Relaxed point defects in ScN (Fm-3m)

Each is one defect in a periodic cell, named by the atoms that it adds and removes. Nearby atoms may have rearranged, and its site needn't be the most stable one. Unless it was free, the lattice is the bulk crystal's, which may come from another functional.

One N vacancy (N26Sc27, charge +1), loosely relaxed in r2SCAN+rVV10:
53
Lattice="-6.734 0 6.734 0 6.734 6.734 -6.734 6.734 0" pbc="T T T"
N -2.233 2.239 2.241
Sc -0.065 2.257 2.238
N -4.491 4.499 2.24
N -6.725 6.741 2.239
Sc -4.476 6.672 2.238
N -4.488 2.243 4.496
N -6.728 4.485 4.484
Sc -4.491 4.496 4.49
N -2.244 4.488 4.479
Sc -0.001 4.489 4.49
N -8.982 6.737 4.482
Sc -6.73 6.738 4.474
N -4.487 6.743 4.474
Sc -8.971 8.977 4.491
N -6.721 8.979 4.472
Sc -4.489 8.978 4.549
N -6.72 2.245 6.737
Sc -4.487 2.246 6.664
N -8.978 4.486 6.731
Sc -6.735 4.489 6.723
N -4.489 4.48 6.738
Sc -13.463 6.738 6.737
N -11.22 6.745 6.737
Sc -8.977 6.734 6.722
N -6.731 6.733 6.732
Sc -4.487 6.729 6.723
N -2.247 6.734 6.728
N -8.987 8.975 6.74
Sc -6.738 8.98 6.721
N -4.487 8.98 6.715
Sc -8.983 11.218 6.737
N -6.729 11.218 6.729
Sc -8.972 4.496 8.972
N -6.72 4.478 8.974
Sc -4.501 4.549 8.974
N -8.989 6.744 8.972
Sc -6.738 6.728 8.973
N -4.483 6.723 8.973
Sc -8.914 8.968 8.975
N -6.745 8.984 8.971
Sc -4.49 8.978 8.972
N -8.983 11.215 8.972
Sc -6.738 11.23 8.973
Sc -8.972 13.462 8.972
Sc -8.977 6.734 11.222
N -6.732 6.734 11.214
N -8.99 8.977 11.209
Sc -6.74 8.98 11.221
N -11.223 11.212 11.209
Sc -8.982 11.22 11.206
Sc -11.221 13.459 11.223
Sc -8.971 8.975 13.459
Sc -11.227 11.233 13.457

One N vacancy (N26Sc27, charge +2, atomic moments summing to 0.4 μB), loosely relaxed in r2SCAN+rVV10:
53
Lattice="-6.734 0 6.734 0 6.734 6.734 -6.734 6.734 0" pbc="T T T"
N -2.238 2.241 2.238
Sc -0.114 2.251 2.24
N -4.49 4.496 2.238
Sc -4.481 6.624 2.24
N -6.717 6.749 2.238
N -4.488 2.245 4.488
N -6.726 4.483 4.479
Sc -4.492 4.499 4.491
N -2.248 4.483 4.478
N -8.985 6.739 4.479
Sc -6.73 6.737 4.48
N -4.488 6.755 4.464
Sc -8.969 8.975 4.49
N -6.711 8.98 4.464
Sc -4.488 8.979 4.6
Sc -4.489 2.243 6.612
Sc -6.73 0.002 6.73
N -8.98 4.485 6.735
Sc -6.736 4.492 6.724
N -4.487 4.466 6.748
Sc -2.246 4.488 6.731
Sc -8.974 6.733 6.724
N -6.728 6.738 6.734
Sc -4.485 6.722 6.72
N -2.25 6.741 6.732
N -11.222 6.752 6.749
N -9 8.979 6.749
Sc -6.742 8.981 6.721
N -4.489 8.977 6.724
N -6.725 11.216 6.732
N -6.712 2.245 6.751
Sc -8.971 4.498 8.973
N -6.711 4.467 8.973
Sc -4.497 4.6 8.972
Sc -6.741 6.724 8.972
N -4.486 6.728 8.973
N -9 6.754 8.972
Sc -8.862 8.971 8.972
N -6.738 8.981 8.974
Sc -4.488 8.979 8.973
N -8.993 11.206 8.973
Sc -6.743 11.232 8.972
Sc -8.969 13.457 8.973
Sc -6.737 4.493 11.221
Sc -8.974 6.73 11.221
N -6.729 6.739 11.21
N -8.999 8.976 11.195
Sc -6.741 8.981 11.226
N -11.223 11.203 11.197
Sc -8.981 11.219 11.215
Sc -11.219 13.459 11.226
Sc -8.97 8.978 13.453
Sc -11.225 11.231 13.453

One interstitial N atom (N28Sc27, charge +1, atomic moments summing to 1.5 μB), loosely relaxed in r2SCAN+rVV10:
55
Lattice="-6.734 0 6.734 0 6.734 6.734 -6.734 6.734 0" pbc="T T T"
Sc -6.741 6.726 0.015
N -2.302 2.248 2.244
Sc -0.223 2.251 2.245
N -4.482 4.446 2.245
Sc -6.734 4.498 2.244
Sc -2.247 4.49 2.245
Sc -4.49 6.536 2.244
N -6.795 6.681 2.245
Sc -6.718 2.244 4.525
N -4.489 2.244 4.528
N -6.729 4.482 4.501
Sc -4.493 4.475 4.523
N -2.25 4.487 4.491
Sc -0.01 4.494 4.488
Sc -11.221 6.746 4.522
N -8.986 6.739 4.502
Sc -6.742 6.726 4.475
N -4.484 6.723 4.479
Sc -8.994 8.978 4.525
N -6.749 8.981 4.482
Sc -4.489 8.977 4.507
N -6.749 2.247 6.744
Sc -4.491 2.243 6.716
N -8.984 4.487 6.732
Sc -6.744 4.494 6.735
N -4.496 4.499 6.744
N -11.218 6.724 6.745
Sc -8.969 6.728 6.735
N -6.729 6.734 6.732
Sc -4.487 6.746 6.7
N -2.251 6.74 6.722
N -8.964 8.975 6.741
Sc -6.719 8.978 6.699
N -4.49 8.978 6.695
Sc -8.972 11.229 6.749
N -6.728 11.216 6.722
N -6.726 4.481 8.979
Sc -4.489 4.686 8.979
N -8.987 6.74 8.979
Sc -6.733 6.731 8.979
N -4.497 6.776 8.978
N -11.685 8.555 8.992
Sc -8.757 8.971 8.979
N -6.678 8.974 8.98
Sc -4.49 8.978 8.979
N -10.763 9.401 8.965
N -8.918 11.275 8.978
Sc -8.979 13.457 8.979
Sc -8.97 6.727 11.222
N -6.729 6.735 11.225
N -8.965 8.974 11.214
N -11.23 11.231 11.213
Sc -8.973 11.229 11.208
Sc -8.996 8.978 13.432
Sc -11.227 11.209 13.435

One interstitial N atom (N28Sc27, charge +3), loosely relaxed in r2SCAN+rVV10:
55
Lattice="-6.734 0 6.734 0 6.734 6.734 -6.734 6.734 0" pbc="T T T"
N -2.294 2.235 2.243
Sc -0.235 2.247 2.246
N -4.489 4.446 2.245
Sc -6.747 4.51 2.244
Sc -4.497 6.51 2.244
N -6.786 6.689 2.245
Sc -6.723 2.245 4.519
N -4.489 2.244 4.505
Sc -8.97 4.503 4.48
N -6.724 4.476 4.501
Sc -4.495 4.478 4.516
N -2.253 4.483 4.486
Sc -0.013 4.495 4.49
Sc -11.22 6.742 4.517
N -8.991 6.746 4.502
Sc -6.744 6.72 4.479
N -4.491 6.735 4.469
Sc -2.234 6.726 4.491
Sc -8.989 8.977 4.516
N -6.73 8.975 4.469
Sc -4.487 8.979 4.591
Sc -4.493 2.242 6.632
N -8.985 4.483 6.738
Sc -6.746 4.495 6.733
Sc -8.966 6.727 6.733
N -6.727 6.738 6.738
Sc -4.485 6.743 6.707
N -2.256 6.746 6.722
Sc -6.725 8.979 6.707
N -4.491 8.977 6.718
Sc -8.969 11.236 6.744
N -6.722 11.209 6.721
Sc -6.744 13.453 6.743
N -6.731 2.24 6.758
N -4.489 4.486 6.754
N -11.224 6.736 6.755
N -8.984 8.981 6.754
Sc -8.966 4.5 8.979
N -6.721 4.481 8.979
Sc -4.482 4.711 8.98
N -8.993 6.74 8.979
Sc -6.748 6.722 8.978
N -4.491 6.776 8.978
N -11.651 8.574 8.995
Sc -8.744 8.975 8.978
N -6.686 8.987 8.98
Sc -4.49 8.978 8.979
N -10.796 9.382 8.962
N -8.927 11.267 8.979
Sc -8.966 13.446 8.979
N -6.728 6.738 11.219
N -8.982 8.981 11.199
N -11.224 11.219 11.202
Sc -8.991 8.977 13.438
Sc -11.228 11.213 13.44

One interstitial N atom (N28Sc27, charge -1), loosely relaxed in r2SCAN+rVV10:
55
Lattice="-6.734 0 6.734 0 6.734 6.734 -6.734 6.734 0" pbc="T T T"
Sc -4.474 4.466 0.251
N -2.214 2.212 2.241
N -6.721 6.721 2.24
N -4.468 4.469 2.343
N -4.47 2.186 4.47
N -6.752 4.465 4.469
Sc -4.469 4.465 4.47
N -2.191 4.468 4.472
N -8.977 6.69 4.47
Sc -6.711 6.712 4.468
N -4.467 6.748 4.468
Sc -8.955 8.951 4.469
N -6.694 8.977 4.468
N -4.476 4.47 6.597
N -6.724 2.211 6.699
Sc -6.749 4.467 6.692
Sc -8.966 6.699 6.727
N -6.722 6.722 6.697
N -2.212 6.723 6.698
Sc -4.468 6.751 6.69
Sc -11.199 8.916 6.69
N -8.948 8.946 6.697
Sc -6.701 8.964 6.727
Sc -8.921 11.198 6.691
N -8.93 4.466 6.785
N -11.202 6.746 6.789
N -4.468 8.925 6.787
N -6.749 11.202 6.79
Sc -4.463 4.465 8.69
N -6.747 4.467 8.89
Sc -6.703 6.701 8.945
N -4.468 6.747 8.885
N -11.202 8.927 8.887
Sc -13.436 8.964 8.943
Sc -8.963 8.962 8.947
N -8.928 11.2 8.888
Sc -8.964 13.436 8.943
Sc -8.926 4.463 8.984
N -8.946 6.723 8.971
Sc -11.2 6.752 8.983
N -6.724 8.945 8.971
Sc -4.463 8.918 8.984
Sc -6.753 11.2 8.984
N -11.183 11.201 10.556
Sc -8.958 6.712 11.202
N -6.692 6.687 11.199
Sc -11.2 9.02 11.205
N -8.98 8.98 11.207
Sc -6.708 8.951 11.202
Sc -13.402 11.2 11.2
Sc -9.006 11.199 11.208
Sc -11.203 13.379 11.202
N -11.233 11.207 11.852
Sc -8.964 8.964 13.462
Sc -13.438 13.436 13.46

One interstitial N atom (N28Sc27, charge -3), loosely relaxed in r2SCAN+rVV10:
55
Lattice="-6.734 0 6.734 0 6.734 6.734 -6.734 6.734 0" pbc="T T T"
Sc -2.235 2.231 0.009
Sc -4.499 4.497 0.007
Sc -6.735 6.732 0.016
Sc -4.487 2.243 2.248
Sc -6.732 4.501 2.241
Sc -2.247 4.488 2.248
Sc -8.962 6.735 2.24
Sc -4.506 6.731 2.241
Sc -6.737 8.962 2.243
N -2.254 2.251 2.262
N -4.48 4.479 2.261
N -6.733 6.731 2.269
Sc -2.25 2.248 4.495
N -4.474 2.254 4.488
N -6.723 4.488 4.498
Sc -4.483 4.482 4.495
N -2.258 4.474 4.488
N -8.978 6.738 4.496
Sc -6.732 6.732 4.485
N -4.488 6.725 4.495
Sc -2.232 6.737 4.509
N -6.742 8.973 4.497
Sc -6.729 11.235 4.508
N -6.736 2.246 6.736
N -8.977 4.487 6.749
Sc -6.741 4.483 6.732
N -4.498 4.496 6.723
N -11.216 6.729 6.735
Sc -8.982 6.723 6.733
N -6.733 6.731 6.731
Sc -4.484 6.74 6.731
N -2.251 6.733 6.735
Sc -11.244 8.955 6.744
N -8.968 8.966 6.723
Sc -6.726 8.979 6.73
N -4.489 8.974 6.749
Sc -8.957 11.242 6.743
N -6.73 11.214 6.735
N -11.409 8.796 8.82
N -8.793 11.403 8.818
Sc -4.519 4.517 8.949
N -6.757 4.498 8.973
N -8.967 6.709 8.973
Sc -6.734 6.732 8.986
N -4.5 6.755 8.972
Sc -8.951 8.95 8.951
N -6.71 8.964 8.973
N -10.097 10.105 9.972
N -6.734 6.73 11.218
Sc -11.215 8.989 11.214
Sc -6.738 8.96 11.242
Sc -8.983 11.21 11.218
Sc -11.237 13.459 11.244
N -8.811 8.811 11.404
N -11.391 11.384 11.403

One interstitial N atom (N28Sc27, charge +2, atomic moments summing to 0.8 μB), loosely relaxed in r2SCAN+rVV10:
55
Lattice="-6.734 0 6.734 0 6.734 6.734 -6.734 6.734 0" pbc="T T T"
N -2.302 2.244 2.248
Sc -0.229 2.25 2.246
N -4.486 4.445 2.243
Sc -6.744 4.505 2.242
Sc -4.489 6.529 2.24
N -6.786 6.687 2.245
Sc -6.72 2.243 4.516
N -4.491 2.245 4.511
Sc -8.967 4.496 4.48
N -6.723 4.477 4.499
Sc -4.49 4.477 4.513
N -2.25 4.489 4.488
Sc -0.015 4.499 4.492
Sc -11.22 6.738 4.513
N -8.985 6.739 4.5
Sc -6.741 6.72 4.481
N -4.492 6.735 4.474
Sc -8.986 8.975 4.514
N -6.741 8.98 4.483
Sc -4.501 8.988 4.58
Sc -4.478 2.233 6.643
N -8.981 4.484 6.735
Sc -6.737 4.489 6.736
N -4.488 4.486 6.75
N -11.22 6.731 6.743
Sc -8.965 6.722 6.731
N -6.729 6.733 6.736
Sc -4.49 6.744 6.71
N -2.256 6.745 6.724
N -8.972 8.976 6.741
Sc -6.728 8.98 6.709
N -4.489 8.977 6.713
Sc -8.973 11.236 6.742
N -6.728 11.217 6.723
Sc -6.747 13.46 6.743
N -6.734 2.241 6.752
Sc -8.976 4.496 8.979
N -6.728 4.481 8.978
Sc -4.491 4.693 8.983
N -8.986 6.74 8.979
Sc -6.737 6.725 8.979
N -4.494 6.777 8.98
N -11.674 8.569 8.995
Sc -8.75 8.972 8.977
N -6.678 8.977 8.976
Sc -4.49 8.978 8.979
N -10.774 9.386 8.962
N -8.927 11.269 8.978
Sc -8.97 13.451 8.981
Sc -8.977 6.733 11.221
N -6.733 6.737 11.222
N -8.98 8.981 11.205
N -11.227 11.225 11.214
Sc -8.994 8.978 13.441
Sc -11.227 11.218 13.445

N in place of one Sc atom (N28Sc26, charge +2), loosely relaxed in r2SCAN+rVV10:
54
Lattice="-6.734 0 6.734 0 6.734 6.734 -6.734 6.734 0" pbc="T T T"
N -0.592 0.593 0.61
N -6.826 6.827 1.796
Sc -4.486 2.251 2.242
N -4.516 4.521 2.22
Sc -2.247 4.486 2.241
N -2.263 2.265 2.26
N -8.92 6.732 4.449
N -4.517 2.229 4.512
Sc -2.25 2.257 4.489
N -6.727 4.477 4.479
Sc -4.493 4.496 4.491
N -2.227 4.522 4.509
Sc -6.728 6.728 4.536
N -4.471 6.732 4.477
N -6.727 8.923 4.453
N -8.923 4.45 6.721
N -4.477 4.481 6.722
Sc -6.727 4.552 6.716
N -11.04 6.726 6.728
Sc -8.973 6.728 6.714
N -6.677 6.679 6.685
Sc -4.557 6.726 6.714
Sc -11.179 8.906 6.735
N -4.451 8.922 6.723
N -8.972 8.969 6.727
Sc -6.731 8.974 6.717
N -6.723 11.041 6.731
Sc -8.899 11.18 6.732
N -6.823 1.76 6.843
N -1.764 6.823 6.839
N -6.726 4.455 8.928
Sc -11.177 6.735 8.896
N -4.452 6.731 8.923
Sc -6.731 11.177 8.892
N -8.967 6.733 8.966
Sc -6.731 6.728 8.964
N -11.225 8.973 8.964
Sc -8.976 8.979 8.973
N -6.731 8.969 8.972
Sc -11.21 11.215 8.962
N -8.969 11.225 8.963
Sc -2.338 6.727 9.064
Sc -13.458 9.074 9.068
N -6.726 6.731 11.051
Sc -8.904 6.742 11.162
Sc -6.737 8.903 11.163
Sc -11.209 8.969 11.208
N -8.968 8.973 11.222
N -11.234 11.238 11.226
Sc -8.963 11.214 11.207
Sc -4.556 6.725 11.278
Sc -13.456 11.291 11.282
Sc -11.292 11.291 13.45
Sc -9.072 9.072 13.452

N in place of one Sc atom (N28Sc26, charge -2, atomic moments summing to 1.4 μB), loosely relaxed in r2SCAN+rVV10:
54
Lattice="-6.734 0 6.734 0 6.734 6.734 -6.734 6.734 0" pbc="T T T"
Sc -2.214 0.021 2.192
Sc -0.009 2.193 2.186
N -2.259 2.266 2.237
N -4.51 4.51 2.227
Sc -6.74 4.546 2.293
N -6.745 6.75 2.393
Sc -4.542 0.024 4.524
Sc -2.238 2.248 4.484
N -4.501 2.266 4.478
Sc -8.984 4.511 4.487
N -6.744 4.498 4.475
Sc -4.502 4.515 4.485
N -2.244 4.51 4.492
N -8.994 6.748 4.475
Sc -6.745 6.756 4.481
N -4.494 6.751 4.477
N -6.746 9.002 4.481
Sc -4.501 8.984 4.486
N -6.802 12.29 6.637
Sc -8.923 2.195 6.727
Sc -4.53 2.193 6.721
N -6.766 2.379 6.726
N -9.003 4.499 6.724
Sc -6.727 4.487 6.726
N -4.499 4.497 6.723
Sc -2.294 4.541 6.727
Sc -11.174 4.551 6.726
N -6.759 6.742 6.718
N -11.077 6.756 6.726
Sc -8.981 6.758 6.723
Sc -4.506 6.756 6.723
N -2.434 6.764 6.728
Sc -6.735 8.911 6.727
N -8.998 9.006 6.726
N -4.516 9 6.72
N -6.737 10.987 6.747
Sc -11.273 6.751 8.928
Sc -8.981 4.513 8.961
N -6.743 4.498 8.978
Sc -4.503 4.51 8.965
N -8.995 6.75 8.974
N -4.495 6.746 8.972
Sc -6.744 6.751 8.958
N -11.241 8.995 8.963
Sc -8.978 8.984 8.969
N -6.751 9.004 8.967
Sc -4.507 8.978 8.955
N -8.98 11.247 8.962
N -6.744 6.771 11.031
Sc -6.739 4.549 11.172
N -8.988 8.998 11.216
N -11.245 11.249 11.225
Sc -8.94 6.755 11.258
Sc -6.736 8.93 11.263

N in place of one Sc atom (N28Sc26, charge -4), loosely relaxed in r2SCAN+rVV10:
54
Lattice="-6.734 0 6.734 0 6.734 6.734 -6.734 6.734 0" pbc="T T T"
Sc -4.556 4.539 0.021
Sc -4.542 6.726 2.206
Sc -6.74 8.928 2.211
N -2.251 2.237 2.27
N -4.497 4.48 2.269
N -6.737 6.73 2.381
N -4.508 2.223 4.517
Sc -8.975 4.479 4.52
N -6.746 4.463 4.505
Sc -4.51 4.484 4.511
N -2.26 4.477 4.501
N -9.003 6.723 4.503
Sc -6.743 6.722 4.495
N -4.491 6.724 4.505
Sc -2.204 6.713 4.548
Sc -8.972 8.964 4.513
N -6.744 8.984 4.502
Sc -4.516 8.958 4.523
Sc -6.748 2.18 4.57
Sc -0.023 4.56 4.57
Sc -11.243 6.721 4.556
N -4.485 4.475 6.749
N -6.754 6.719 6.706
Sc -4.498 6.722 6.748
N -8.991 8.984 6.75
N -4.493 8.973 6.745
N -6.73 2.397 6.782
N -8.99 4.473 6.752
Sc -6.74 4.479 6.759
N -11.084 6.73 6.773
Sc -8.987 6.728 6.759
N -2.439 6.736 6.826
Sc -11.268 8.933 6.762
Sc -2.19 8.899 6.757
Sc -6.746 8.972 6.752
N -6.726 11.032 6.819
Sc -8.926 11.281 6.753
Sc -6.731 6.732 8.899
Sc -6.741 11.252 8.941
Sc -8.947 13.458 8.94
Sc -8.975 4.49 8.98
N -6.742 4.468 8.974
Sc -4.512 4.495 8.997
N -9.004 6.725 8.972
N -4.484 6.726 8.986
N -11.229 8.974 9.002
Sc -8.973 8.954 8.998
N -6.741 8.983 8.98
Sc -4.51 8.957 8.983
N -8.989 11.21 9.003
N -6.699 6.752 10.857
N -8.981 8.962 11.244
N -11.239 11.228 11.253
N -6.938 6.609 12.181

N in place of one Sc atom (N28Sc26, charge +1, atomic moments summing to 0.7 μB), loosely relaxed in r2SCAN+rVV10:
54
Lattice="-6.734 0 6.734 0 6.734 6.734 -6.734 6.734 0" pbc="T T T"
Sc -2.307 2.307 0.002
N -0.542 0.547 0.56
N -6.825 6.83 1.857
Sc -4.489 2.248 2.242
N -4.511 4.514 2.221
Sc -2.311 0.007 2.304
N -2.272 2.273 2.266
N -4.511 2.231 4.507
Sc -2.247 2.251 4.492
N -6.724 4.475 4.481
Sc -4.495 4.495 4.488
N -2.228 4.513 4.506
N -8.924 6.727 4.459
Sc -6.74 6.737 4.51
N -4.469 6.727 4.478
N -6.726 8.929 4.46
N -8.929 4.455 6.722
Sc -6.738 4.536 6.722
N -4.477 4.478 6.72
N -11.043 6.72 6.725
Sc -8.975 6.731 6.717
N -6.673 6.674 6.68
Sc -4.543 6.736 6.722
Sc -11.2 8.905 6.73
N -4.456 8.93 6.723
N -8.973 8.974 6.729
Sc -6.729 8.974 6.714
N -6.719 11.044 6.728
Sc -8.902 11.207 6.732
N -6.818 1.825 6.839
N -1.816 6.818 6.836
N -6.726 4.46 8.934
Sc -11.202 6.735 8.889
N -4.457 6.729 8.931
Sc -6.734 11.2 8.887
Sc -6.736 2.312 9.038
Sc -8.981 4.494 8.977
Sc -4.481 4.484 8.96
N -8.969 6.735 8.972
Sc -6.733 6.728 8.96
N -11.227 8.973 8.964
Sc -8.975 8.979 8.973
N -6.733 8.972 8.972
N -8.97 11.228 8.965
N -6.717 6.722 11.05
Sc -8.902 6.738 11.187
Sc -6.733 8.9 11.183
Sc -11.209 8.968 11.21
N -8.967 8.969 11.225
N -11.228 11.232 11.223
Sc -8.963 11.213 11.21
Sc -6.724 4.551 11.272
Sc -4.553 6.728 11.272
Sc -11.285 11.285 13.449

N in place of one Sc atom (N28Sc26, charge -1, atomic moments summing to 0.7 μB), loosely relaxed in r2SCAN+rVV10:
54
Lattice="-6.734 0 6.734 0 6.734 6.734 -6.734 6.734 0" pbc="T T T"
N -2.251 2.249 2.231
N -4.503 4.504 2.233
Sc -6.732 4.539 2.346
N -6.739 6.73 2.381
Sc -4.532 0.008 4.524
Sc -6.738 2.197 4.541
N -4.506 2.25 4.487
Sc -2.25 2.247 4.479
Sc -8.984 4.503 4.483
N -6.743 4.495 4.488
Sc -4.497 4.505 4.481
N -2.247 4.499 4.486
N -8.986 6.742 4.481
N -4.493 6.746 4.484
Sc -6.744 6.756 4.488
N -6.746 9.017 4.496
Sc -4.497 8.982 4.489
N -6.917 12.391 6.558
Sc -8.914 2.2 6.725
Sc -4.539 2.188 6.728
N -6.756 2.369 6.723
Sc -11.118 4.541 6.733
N -8.988 4.496 6.727
Sc -6.73 4.489 6.727
N -4.51 4.494 6.726
Sc -2.353 4.529 6.715
N -11.089 6.731 6.73
N -2.416 6.743 6.734
Sc -8.98 6.759 6.727
N -6.747 6.767 6.727
Sc -4.512 6.753 6.725
Sc -6.735 8.923 6.725
N -8.982 9.015 6.723
N -4.528 9.013 6.726
N -6.726 11.172 6.756
Sc -6.737 2.185 8.909
Sc -11.266 6.748 8.931
Sc -2.216 6.742 8.939
Sc -8.984 4.504 8.965
N -6.743 4.496 8.963
Sc -4.499 4.505 8.967
N -8.982 6.746 8.976
N -4.496 6.744 8.971
Sc -6.743 6.751 8.959
N -11.238 8.987 8.968
Sc -8.976 8.985 8.966
N -6.743 9.017 8.95
Sc -4.497 8.979 8.967
N -8.973 11.237 8.955
Sc -6.749 4.523 11.104
N -6.733 6.739 11.061
Sc -8.953 6.743 11.249
N -8.985 8.982 11.218
N -11.248 11.235 11.229

N in place of one Sc atom (N28Sc26, charge -3, atomic moments summing to 0.7 μB), loosely relaxed in r2SCAN+rVV10:
54
Lattice="-6.734 0 6.734 0 6.734 6.734 -6.734 6.734 0" pbc="T T T"
Sc -4.55 4.537 0.02
Sc -2.246 4.488 2.248
Sc -4.533 6.727 2.204
Sc -6.742 8.911 2.198
N -2.251 2.235 2.269
N -4.503 4.483 2.265
N -6.74 6.729 2.382
N -4.51 2.227 4.514
Sc -6.747 2.281 4.544
Sc -8.99 4.495 4.521
N -6.745 4.468 4.496
Sc -4.494 4.499 4.51
N -2.246 4.486 4.509
N -9.007 6.723 4.504
Sc -6.744 6.723 4.496
N -4.485 6.724 4.503
Sc -4.499 8.949 4.522
Sc -8.99 8.95 4.512
N -6.746 8.983 4.496
Sc -11.25 6.721 4.562
Sc -2.212 6.722 4.557
Sc -6.741 11.185 4.555
N -6.742 2.387 6.75
N -4.493 4.475 6.747
N -6.751 6.72 6.721
N -8.993 8.979 6.75
N -4.496 8.973 6.747
N -8.993 4.476 6.753
Sc -6.741 4.483 6.758
N -11.076 6.727 6.778
Sc -8.988 6.727 6.763
Sc -4.498 6.722 6.754
N -2.432 6.735 6.812
Sc -11.268 8.932 6.758
Sc -2.203 8.912 6.756
Sc -6.745 8.959 6.754
N -6.74 11.037 6.778
Sc -8.939 11.266 6.76
Sc -6.739 6.729 8.908
Sc -2.222 6.722 8.935
Sc -6.745 11.269 8.931
N -6.745 4.475 8.99
Sc -4.511 4.493 8.991
N -9.001 6.722 8.983
N -4.49 6.727 8.99
N -11.232 8.971 8.999
Sc -8.977 8.957 8.991
N -6.741 8.976 8.99
Sc -4.506 8.96 8.981
N -8.992 11.211 9.003
N -6.723 6.753 10.913
N -8.978 8.962 11.248
N -11.242 11.223 11.244
N -6.844 6.623 12.22

Sc in place of one N atom (N26Sc28, charge +2), loosely relaxed in r2SCAN+rVV10:
54
Lattice="-6.734 0 6.734 0 6.734 6.734 -6.734 6.734 0" pbc="T T T"
N -6.686 6.783 2.247
N -2.271 2.267 2.259
Sc -6.724 4.496 2.272
N -4.468 4.467 2.266
Sc -8.975 6.745 2.273
Sc -0.262 2.463 2.444
Sc -4.269 6.466 2.454
Sc -6.725 2.279 4.491
N -4.46 2.278 4.45
Sc -8.96 4.507 4.496
N -6.719 4.509 4.507
Sc -4.481 4.517 4.511
N -2.227 4.504 4.495
Sc -11.195 6.742 4.493
N -4.453 6.735 4.528
N -8.955 6.753 4.504
Sc -6.715 6.76 4.515
Sc -8.954 8.986 4.504
N -6.719 9.016 4.518
Sc -4.471 8.999 4.588
Sc -4.287 2.459 6.455
Sc -0.135 6.61 6.6
Sc -8.968 2.275 6.741
Sc -11.194 4.503 6.742
Sc -6.709 4.516 6.745
N -4.456 4.549 6.729
N -2.234 6.748 6.744
Sc -8.951 6.764 6.743
N -6.71 6.759 6.74
N -8.929 9.014 6.726
N -4.465 9.008 6.723
N -6.723 11.236 6.746
N -6.699 2.255 6.754
N -8.96 4.508 6.756
N -11.203 6.766 6.751
Sc -4.476 6.75 6.756
Sc -6.72 8.995 6.757
Sc -8.952 11.25 6.758
Sc -12.156 8.027 8.013
Sc -8.946 4.519 8.992
N -6.732 4.527 9.015
Sc -4.48 4.553 8.994
N -8.94 6.74 9.009
N -4.464 6.723 8.99
Sc -6.716 6.754 8.987
Sc -8.917 8.99 8.994
N -6.745 9.005 8.988
Sc -4.489 8.979 8.974
N -8.976 11.23 8.996
N -6.707 6.759 11.227
N -8.967 8.995 11.224
N -11.206 11.242 11.234
Sc -8.952 6.759 11.254
Sc -13.442 11.256 11.257

Sc in place of one N atom (N26Sc28, charge +4), loosely relaxed in r2SCAN+rVV10:
54
Lattice="-6.734 0 6.734 0 6.734 6.734 -6.734 6.734 0" pbc="T T T"
Sc -4.486 2.248 2.242
N -2.274 2.268 2.266
Sc -6.727 4.503 2.265
N -4.47 4.459 2.268
Sc -8.971 6.745 2.262
N -6.707 6.766 2.261
Sc -0.281 2.484 2.453
Sc -4.237 6.454 2.464
Sc -6.729 2.277 4.489
N -4.459 2.277 4.458
Sc -8.958 4.508 4.497
N -6.706 4.508 4.503
Sc -4.476 4.516 4.515
N -2.223 4.509 4.494
Sc -11.198 6.74 4.49
N -4.462 6.746 4.518
N -8.967 6.758 4.502
Sc -6.72 6.755 4.516
Sc -8.955 8.991 4.516
N -6.72 9.015 4.513
Sc -4.467 9.001 4.564
Sc -4.285 2.455 6.458
Sc -0.143 6.594 6.582
Sc -8.973 2.276 6.737
Sc -11.195 4.502 6.738
Sc -6.72 4.527 6.735
N -4.457 4.526 6.733
Sc -8.938 6.754 6.733
N -6.709 6.756 6.75
N -2.235 6.75 6.74
N -8.945 9.014 6.737
N -4.46 9.008 6.719
N -6.719 11.233 6.743
N -6.673 2.272 6.784
N -8.959 4.509 6.759
N -11.194 6.786 6.782
Sc -4.47 6.759 6.754
Sc -6.711 8.996 6.753
Sc -8.955 11.248 6.758
Sc -12.213 7.979 8.011
Sc -8.95 4.522 8.988
N -6.727 4.529 9.005
Sc -4.473 4.567 8.997
N -8.937 6.745 9.003
N -4.466 6.731 8.997
Sc -6.71 6.758 8.983
Sc -8.897 9 8.998
N -6.735 9.005 8.995
N -8.971 11.234 8.994
Sc -8.954 6.764 11.248
N -6.721 6.755 11.228
N -8.966 8.998 11.226
N -11.202 11.235 11.226
Sc -13.436 11.253 11.251

Sc in place of one N atom (N26Sc28, charge +3, atomic moments summing to 0.7 μB), loosely relaxed in r2SCAN+rVV10:
54
Lattice="-6.734 0 6.734 0 6.734 6.734 -6.734 6.734 0" pbc="T T T"
N -2.276 2.268 2.264
Sc -6.723 4.5 2.269
N -4.467 4.459 2.268
Sc -8.974 6.746 2.271
N -6.694 6.778 2.254
Sc -0.274 2.473 2.452
Sc -4.26 6.456 2.46
N -4.461 2.278 4.449
Sc -6.729 2.277 4.49
Sc -8.962 4.505 4.494
N -6.715 4.509 4.506
Sc -4.479 4.517 4.515
N -2.227 4.507 4.492
Sc -11.193 6.74 4.49
N -4.451 6.74 4.523
N -8.955 6.755 4.506
Sc -6.712 6.759 4.515
Sc -8.955 8.989 4.511
N -6.72 9.016 4.518
Sc -4.47 9.001 4.573
Sc -4.284 2.458 6.449
Sc -0.143 6.599 6.59
Sc -8.97 2.28 6.741
Sc -11.189 4.503 6.742
Sc -6.711 4.517 6.741
N -4.454 4.536 6.734
Sc -8.949 6.761 6.742
N -6.714 6.753 6.743
N -2.237 6.753 6.747
N -8.939 9.017 6.734
N -4.464 9.009 6.718
N -6.718 11.231 6.746
N -6.689 2.261 6.765
N -8.956 4.514 6.755
N -11.201 6.778 6.761
Sc -4.479 6.753 6.753
Sc -6.717 8.991 6.756
Sc -8.949 11.254 6.756
Sc -12.189 8.001 8.007
Sc -8.944 4.522 8.988
N -6.725 4.529 9.011
Sc -4.471 4.556 8.999
N -8.941 6.745 9.01
N -4.464 6.723 8.992
Sc -6.713 6.76 8.984
Sc -8.907 8.998 8.999
N -6.741 9.007 8.991
Sc -4.49 8.976 8.972
N -8.97 11.235 8.993
N -6.71 6.755 11.226
N -8.969 8.995 11.227
N -11.208 11.239 11.232
Sc -8.948 6.76 11.256
Sc -13.442 11.254 11.254
